Relaxed point defects in La6ZnSn2Pd3 (Amm2)

Each is one defect in a periodic cell, named by the atoms that it adds and removes. Nearby atoms may have rearranged, and its site needn't be the most stable one. Unless it was free, the lattice is the bulk crystal's, which may come from another functional.

One interstitial H atom (HLa18Pd9Sn6Zn3, net moment 0.6 μB), relaxed in r2SCAN with the lattice free:
37
Lattice="-13.4729 0 0 13.4729 6.5125 -5.8474 13.4729 -6.5126 -5.8474" pbc="T T T"
La 17.914 -0.008 -10.153
La 22.516 -0.008 -10.153
La 13.478 0.146 -9.998
H 13.478 2.158 -8.617
La 6.742 -2.132 -7.584
La 6.742 2.158 -7.638
La 11.304 -2.206 -7.532
La 15.653 -2.206 -7.532
La 11.45 2.158 -7.404
La 15.507 2.158 -7.404
Sn 4.52 -4.355 -6.814
Sn 8.964 -4.355 -6.814
Sn 4.433 0.01 -6.806
Sn 9.051 0.01 -6.806
Sn 4.433 4.306 -6.806
Sn 9.051 4.306 -6.806
Zn 13.478 -4.355 -6.64
Zn 13.478 -0.159 -6.48
Zn 13.478 4.474 -6.48
Pd 2.243 -4.355 -5.051
Pd 11.241 -4.355 -5.051
Pd 6.742 -0.026 -4.953
Pd 6.742 4.342 -4.953
Pd 6.742 -4.355 -4.92
Pd -2.174 -0.017 -4.882
Pd 2.185 -0.017 -4.882
Pd -2.174 4.333 -4.882
Pd 2.185 4.333 -4.882
La 4.441 -2.188 -4.305
La 9.043 -2.188 -4.305
La 4.562 2.158 -4.304
La 8.922 2.158 -4.304
La 0.006 -2.343 -4.151
La 0.006 2.158 -4.207
La -6.731 -0.065 -1.737
La -2.169 0.009 -1.684
La 2.18 0.009 -1.684
